Relaxed structures: amorphous Ge22Se44.5Te33.5

A learned potential made each cell by melting and quenching, and set its density. DFT then relaxed only the atoms.

A cell of the glass (Ge18Se36Te27), relaxed in r2SCAN-D3:
81
Lattice="13.9985 0 0 0 13.9985 0 0 0 13.9985" pbc="T T T"
Te 10.814 8.518 0.222
Ge 9.803 0.87 0.322
Se 2.657 12.363 0.376
Te 6.383 13.11 0.462
Te 3.732 6.233 0.845
Te 0.506 9.116 0.851
Se 12.893 11.688 1.367
Te 7.501 1.34 1.557
Te 1.68 4.612 1.677
Te 9.659 10.462 1.826
Se 10.674 6.634 1.91
Te 7.23 9.141 1.922
Se 7.247 4.833 2.098
Te 3.359 2.429 2.157
Te 2.515 10.555 2.161
Te 11.503 0.342 2.269
Te 12.099 3.104 2.447
Ge 8.389 6.864 2.614
Te 0.074 7.378 2.778
Te 4.325 7.547 3.194
Se 4.372 13.094 3.708
Te 0.374 13.801 4.113
Ge 6.859 4.955 4.446
Te 13.001 10.876 4.642
Se 3.332 2.642 4.697
Se 4.625 5.66 4.873
Ge 2.738 0.385 4.981
Te 12.979 3.527 4.983
Se 8.426 6.667 4.986
Se 7.454 11.031 5.028
Te 10.941 9.034 5.209
Se 7.268 2.822 5.38
Se 9.859 13.843 5.387
Ge 5.379 12.042 5.588
Se 3.575 10.521 6.027
Se 10.834 3.717 6.3
Se 0.404 7.572 6.339
Ge 8.271 12.591 6.649
Ge 0.111 13.607 6.709
Ge 10.62 1.442 7.003
Se 13.39 11.392 7.13
Se 6.162 13.65 7.146
Se 2.405 0.069 7.324
Te 12.046 7.807 7.411
Ge 7.291 3.262 7.72
Se 1.587 4.359 7.974
Se 12.746 1.052 8.053
Se 3.781 7.33 8.143
Se 8.269 5.384 8.177
Ge 1.492 6.704 8.234
Se 8.432 9.081 8.245
Se 5.021 3.238 8.318
Ge 3.585 9.699 8.26
Te 9.362 11.412 8.704
Te 8.82 1.477 8.916
Se 1.551 10.218 9.421
Te 5.431 11.124 9.683
Se 1.383 1.444 10.211
Ge 1.528 3.796 10.282
Ge 7.165 9.181 10.284
Ge 7.851 5.513 10.518
Te 0.259 7.283 10.508
Ge 5.096 2.899 10.694
Se 11.637 2.026 11.134
Se 13.601 4.883 11.139
Te 5.861 7.104 11.096
Se 4.615 0.696 11.272
Se 9.824 6.453 11.325
Se 7.214 3.501 11.632
Se 3.422 4.426 11.563
Te 2.569 9.303 11.598
Se 13.703 12.557 11.642
Ge 13.667 0.935 11.759
Se 4.114 11.364 11.906
Te 7.153 13.768 11.911
Se 8.401 9.991 12.069
Se 9.789 13.137 12.816
Ge 8.354 7.673 13.028
Te 10.732 3.092 13.231
Ge 0.335 12.854 13.921
Se 0.353 1.232 13.993

A cell of the glass (Ge18Se36Te27), relaxed in r2SCAN-D3:
81
Lattice="13.9985 0 0 0 13.9985 0 0 0 13.9985" pbc="T T T"
Ge 9.531 13.8 0.194
Se 8.529 6.177 0.404
Se 6.122 3.066 0.857
Te 2.297 10.421 0.876
Te 11.434 9.094 1.059
Te 6.215 5.553 1.217
Te 1.622 6.695 1.297
Te 7.248 13.993 1.376
Se 11.431 13.99 1.651
Se 12.001 6.735 1.783
Se 3.78 0.288 1.93
Ge 9.764 6.118 2.431
Te 6.911 11.544 2.608
Te 4.105 12.004 2.916
Se 2.316 8.399 2.985
Te 2.117 3.539 3.125
Se 9.633 3.848 3.148
Te 0.004 1.786 3.183
Ge 12.01 10.315 3.345
Se 13.73 11.964 3.529
Se 9.044 7.933 3.796
Te 10.25 13.829 3.876
Ge 3.699 1.651 3.961
Se 9.852 11.323 3.967
Te 5.98 2.762 4.54
Se 12.793 8.81 4.999
Se 12.456 5.349 5.05
Ge 10.459 4.146 5.357
Te 2.241 6.246 5.452
Ge 0.112 10.71 5.531
Se 2.786 0.244 5.648
Se 2.432 10.271 5.733
Te 0.322 1.172 5.819
Te 6.848 0.588 5.912
Ge 8.502 7.321 6.033
Se 6.151 7.702 6.242
Te 6.26 10.216 6.455
Te 11.15 1.936 6.629
Se 8.725 5.059 6.728
Se 2.73 8.303 7.049
Se 1.558 4.552 7.221
Ge 13.263 5.128 7.268
Se 9.78 8.852 7.35
Se 13.018 11.692 7.414
Se 13.042 7.321 8.125
Ge 6.141 1.318 8.317
Se 4.438 2.926 8.384
Ge 7.9 9.838 8.439
Ge 5.907 4.922 8.711
Te 11.845 3.529 8.778
Se 3.804 6.321 9.112
Te 0.901 11.933 9.102
Se 8.859 11.844 9.297
Se 5.289 13.294 9.253
Te 1.439 0.608 9.43
Se 8.169 2.001 9.351
Se 4.04 10.167 9.476
Se 7.321 8.042 9.936
Se 11.529 0.015 10.167
Te 0.33 6.786 10.216
Ge 4.948 8.078 10.161
Ge 7.108 12.817 10.699
Te 12.698 10.073 10.831
Ge 13.523 0.846 11.225
Te 2.268 3.621 11.2
Te 6.515 4.972 11.396
Ge 7.581 1.178 11.516
Te 10.593 8.367 11.545
Ge 4.307 10.536 11.803
Ge 11.772 12.286 11.798
Te 12.231 6.173 11.947
Se 3.73 1.715 12.112
Se 6.491 11.264 12.37
Ge 5.834 2.775 12.456
Se 4.369 8.252 12.483
Te 13.973 3.06 12.581
Se 2.569 11.847 12.673
Se 9.514 1.734 12.83
Se 9.827 11.721 13.032
Se 13.439 13.362 13.108
Te 0.932 8.42 13.337

A cell of the glass (Ge17Se35Te27), relaxed in r2SCAN-D3:
79
Lattice="13.8944 0 0 0 13.8944 0 0 0 13.8944" pbc="T T T"
Se 11.352 2.58 0.074
Te 9.157 6.72 0.556
Te 13.743 5.672 0.937
Se 7.983 2.517 1.049
Se 2.745 13.818 1.122
Ge 12.481 7.849 1.611
Ge 4.951 0.593 1.739
Se 13.741 9.857 1.663
Ge 2.007 8.906 1.941
Te 6.873 12.7 1.861
Se 2.798 3.717 2.402
Se 9.452 10.425 2.515
Te 3.627 10.797 2.755
Te 13.305 0.772 3.07
Se 7.691 4.8 3.136
Ge 1.136 5.26 3.135
Te 5.802 8.152 3.502
Te 10.004 3.976 3.652
Se 11.443 7.337 3.683
Se 5.199 1.386 4
Ge 7.642 9.971 4.032
Te 2.106 7.423 4.092
Te 9.522 1.259 4.157
Ge 3.066 2.406 4.336
Ge 10.681 9.535 4.354
Se 6.595 12.133 4.358
Te 1.483 0.348 4.708
Se 13.77 4.35 4.941
Te 6.664 6.125 5.084
Se 11.812 1.132 5.175
Te 2.65 10.709 5.327
Se 12.414 10.792 5.29
Se 8.903 9.232 5.904
Se 3.479 3.977 6.268
Ge 1.235 4.894 6.809
Se 10.686 5.778 7.119
Te 4.544 9.705 7.068
Se 1.836 7.17 7.298
Te 12.632 8.905 7.302
Te 6.548 1.685 7.45
Te 8.715 4.155 7.676
Te 5.654 12.148 7.686
Se 10.288 12.401 7.736
Se 10.13 2.037 7.8
Te 0.107 12.606 8.013
Ge 4.292 2.472 8.128
Se 2.451 0.989 8.295
Se 0.096 3.888 8.591
Ge 12.027 10.998 8.649
Ge 12.162 5.469 8.92
Se 5.603 5.499 9.013
Ge 3.647 13.005 9.146
Se 1.942 11.33 9.312
Se 8.813 12.559 9.575
Se 12.749 7.54 9.796
Te 1.928 7.278 9.88
Ge 10.414 2.413 10.097
Se 4.264 3.835 10.065
Te 4.708 7.598 10.129
Se 12.04 0.618 10.598
Se 11.362 4.41 10.886
Se 11.778 10.724 11.016
Se 8.357 2.103 11.226
Te 7.875 8.902 11.239
Ge 10.481 12.689 11.226
Te 4.746 13.673 11.4
Te 8.183 6.232 11.97
Se 0.914 12.409 12.069
Te 1.241 2.487 12.212
Ge 2.521 0.204 12.656
Ge 12.944 1.271 12.825
Se 3.982 9.978 12.797
Ge 9.339 1.474 13.294
Te 6.503 9.958 13.323
Se 9.559 12.972 13.388
Te 2.786 7.822 13.571
Se 11.093 8.228 13.65
Te 5.711 2.349 13.863
Se 13.381 13.09 13.867

A cell of the glass (Ge18Se36Te27), relaxed in r2SCAN-D3:
81
Lattice="13.9985 0 0 0 13.9985 0 0 0 13.9985" pbc="T T T"
Se 1.847 11.833 0.09
Se 5.04 13.676 0.331
Te 10.772 13.939 0.284
Se 4.907 5.308 0.536
Te 2.45 5.934 0.495
Ge 2.67 9.818 1.029
Se 4.971 10.445 1.744
Ge 8.921 10.033 1.751
Se 11.177 9.349 2.051
Te 1.967 1.093 2.291
Se 1.179 9.229 2.726
Se 7.844 8.14 2.77
Ge 5.278 5.34 2.869
Te 12.982 12.899 2.865
Se 8.91 11.991 3.099
Se 7.542 4.902 3.42
Ge 5.744 8.935 3.497
Ge 11.129 11.225 3.523
Se 13.474 6.082 3.727
Se 4.387 3.335 3.793
Te 0.362 2.436 3.932
Se 4.191 7.208 3.913
Te 0.977 11.331 4.228
Te 3.799 0.012 4.254
Te 1.682 4.875 4.333
Se 7.559 1.181 4.498
Ge 6.548 3.265 4.861
Se 13.582 7.787 5.317
Te 11.523 0.719 5.386
Se 5.963 10.368 5.386
Se 10.174 6.222 5.66
Se 11.537 10.554 5.776
Se 6.648 6.82 6.416
Te 2.798 0.931 6.536
Te 3.197 11.166 6.468
Ge 8.263 0.918 6.761
Ge 12.201 6.584 6.838
Ge 10.914 12.61 6.807
Se 8.541 12.6 7.014
Se 10.243 2.15 7.125
Te 1.029 12.816 7.21
Se 13.08 4.426 7.338
Ge 8.792 7.158 7.326
Ge 5.677 8.834 7.301
Te 6.447 3.913 7.391
Te 1.443 5.232 7.638
Se 9.073 9.487 7.551
Te 3.179 8.601 7.868
Se 6.476 1.459 8.167
Te 0.018 9.635 8.353
Se 9.56 5.725 9.107
Te 11.962 7.865 9.116
Te 7.126 9.829 9.191
Te 11.922 13.106 9.186
Se 3.594 2.9 9.57
Se 13.941 2.127 9.978
Te 4.391 6.777 10.244
Te 1.26 6.004 10.619
Se 10.329 11.9 10.669
Se 3.145 13.446 10.82
Ge 1.693 3.407 10.912
Se 10.347 2.35 10.952
Te 6.206 4.812 10.992
Te 0.273 10.564 11
Se 7.602 13.68 11.335
Te 8.476 6.27 11.358
Ge 3.996 1.55 11.486
Te 12.503 5.7 11.471
Te 4.849 10.26 11.755
Ge 12.518 2.152 11.886
Te 11.835 10.106 11.959
Ge 9.176 1.04 12.524
Ge 6.094 0.955 12.629
Ge 3.803 12.332 12.802
Se 12.838 13.996 12.811
Se 2.467 2.588 12.992
Se 13.035 3.934 13.337
Se 2.843 8.164 13.317
Se 8.153 10.475 13.595
Se 7.58 2.427 13.695
Ge 6.161 8.982 13.806

A cell of the glass (Ge18Se36Te27), relaxed in r2SCAN-D3:
81
Lattice="13.9985 0 0 0 13.9985 0 0 0 13.9985" pbc="T T T"
Ge 6.246 3.076 0.029
Se 8.204 1.842 0.314
Te 10.135 10.57 0.558
Se 1.234 0.54 0.955
Ge 10.979 4.4 1.218
Te 2.877 8.809 1.317
Ge 13.157 1.506 1.592
Ge 5.676 11.246 1.634
Se 11.614 13.663 1.904
Te 5.841 4.691 2.015
Se 12.39 5.957 2.335
Se 3.562 11.957 2.455
Te 6.212 8.883 2.613
Se 6.961 13.063 2.571
Se 10.198 3.262 3.147
Se 0.078 2.666 3.427
Te 13.824 10.133 3.472
Se 3.749 1.427 3.701
Te 8.767 9.459 3.696
Te 3.509 7.781 3.805
Ge 4.952 13.384 3.786
Ge 5.524 2.991 3.898
Ge 12.261 4.173 3.925
Se 1.378 6.361 4.296
Te 10.757 13.466 4.341
Se 7.339 1.674 4.694
Se 8.699 7.26 4.966
Ge 0.267 8.209 5.204
Te 11.705 10.715 5.156
Se 5.251 4.458 5.771
Se 5.071 12.166 5.849
Se 12.084 7.528 5.93
Te 11.938 1.059 6.104
Te 12.307 4.988 6.397
Ge 6.641 2.793 6.685
Ge 7.847 8.18 7.024
Se 1.542 9.212 6.986
Te 5.254 8.339 7.144
Se 8.612 13.703 7.119
Te 0.697 2.532 7.193
Se 8.865 10.317 7.226
Ge 6.292 13.327 7.512
Te 1.872 0.108 7.687
Se 8.514 3.596 7.819
Se 2.748 5.885 7.96
Se 5.321 1.402 8.102
Se 1.053 7.531 8.522
Ge 8.943 1.453 8.72
Te 5.675 6.27 8.94
Se 8.266 6.895 8.941
Ge 1.638 4.061 9.119
Te 12.607 11.349 9.128
Se 5.905 11.749 9.279
Se 11.088 1.608 9.581
Te 8.268 10.89 9.623
Ge 0.553 12.975 9.582
Se 2.316 11.488 10.25
Se 3.074 2.636 10.317
Te 13.615 4.942 10.424
Se 7.567 1.081 10.65
Se 13.8 0.418 11.35
Te 2.894 7.721 11.445
Te 9.993 4.389 11.465
Se 12.022 8.46 11.503
Ge 12.528 10.799 11.691
Te 3.43 13.118 11.878
Te 9.656 1.619 12.043
Se 5.838 4.504 12.148
Ge 0.983 6.155 12.284
Ge 3.616 3.555 12.416
Se 10.707 12.074 12.551
Ge 1.04 13.251 12.978
Te 6.143 11.149 13.07
Te 8.091 9.231 13.337
Se 0.28 11.004 13.316
Te 4.489 7.302 13.602
Te 13.075 7.448 13.578
Se 4.297 1.711 13.774
Se 12.277 2.889 13.839
Se 1.912 4.512 13.75
Te 9.163 5.552 13.753

A cell of the glass (Ge18Se36Te27), relaxed in r2SCAN-D3:
81
Lattice="13.9985 0 0 0 13.9985 0 0 0 13.9985" pbc="T T T"
Se 10.029 1.544 0.228
Te 13.589 3.542 0.215
Se 3.186 9.451 0.343
Ge 1.788 1.598 0.569
Se 3.417 3.386 1.084
Te 7.188 4.444 1.089
Te 5.823 6.805 1.052
Te 8.562 10.203 1.189
Se 6.161 11.004 1.289
Ge 6.482 13.371 1.546
Te 9.704 5.326 1.737
Se 13.944 11.211 1.882
Te 2.892 12.722 2.448
Se 8.605 13.846 2.464
Se 4.864 0.217 3.047
Ge 3.089 3.961 3.338
Te 12.881 5.533 3.43
Se 6.135 7.638 3.414
Se 2.383 6.225 3.498
Te 13.404 9.19 3.618
Te 9.245 9.84 3.797
Te 3.4 10.488 3.961
Se 1.577 2.219 4.155
Te 11.641 3.242 4.297
Ge 8.924 12.373 4.286
Ge 4.487 6.401 4.606
Se 5.022 4.078 4.714
Ge 1.097 10.471 5.194
Te 13.918 12.802 5.24
Se 10.529 13.925 5.214
Se 6.975 12.048 5.538
Te 13.469 6.942 5.841
Se 3.033 1.499 5.871
Se 13.39 2.522 6.039
Te 6.693 0.478 6.247
Se 4.228 7.633 6.62
Ge 1.653 13.763 6.841
Te 11.199 10.357 6.906
Te 7.65 7.896 7.066
Se 11.468 6.264 7.263
Se 1.157 9.667 7.334
Te 9.563 0.534 7.481
Te 3.196 11.853 7.802
Ge 10.116 8.181 7.87
Se 7.665 3.838 7.951
Te 12.117 1.814 8.308
Ge 5.291 13.438 8.284
Te 4.201 5.916 8.53
Ge 6.795 6.014 8.637
Te 0.596 0.724 9.039
Se 7.04 12.023 9.078
Te 10.925 11.721 9.269
Se 4.783 1.359 9.574
Te 0.543 4.394 9.73
Ge 6.733 2.687 9.815
Se 13.624 6.723 10.219
Se 9.979 8.34 10.253
Se 8.713 1.555 10.52
Se 2.356 9.269 10.652
Se 11.799 9.795 10.689
Se 7.365 6.138 10.97
Te 5.573 4.398 11.38
Ge 6.522 11.702 11.354
Se 12.222 0.7 11.453
Se 10.429 4.348 11.666
Se 6.191 9.366 11.713
Ge 1.178 7.527 11.816
Se 4.319 12.433 11.985
Te 0.63 11.932 12.091
Se 2.507 1.981 12.175
Ge 1.298 3.97 12.156
Ge 3.98 10.078 12.208
Se 8.635 12.24 12.448
Ge 8.401 0.584 12.701
Ge 11.596 2.583 12.751
Se 2.53 5.895 12.877
Te 10.751 6.22 13.338
Se 13.659 8.264 13.5
Te 12.568 13.19 13.564
Se 6.312 0.977 13.722
Ge 0.918 10.183 13.996
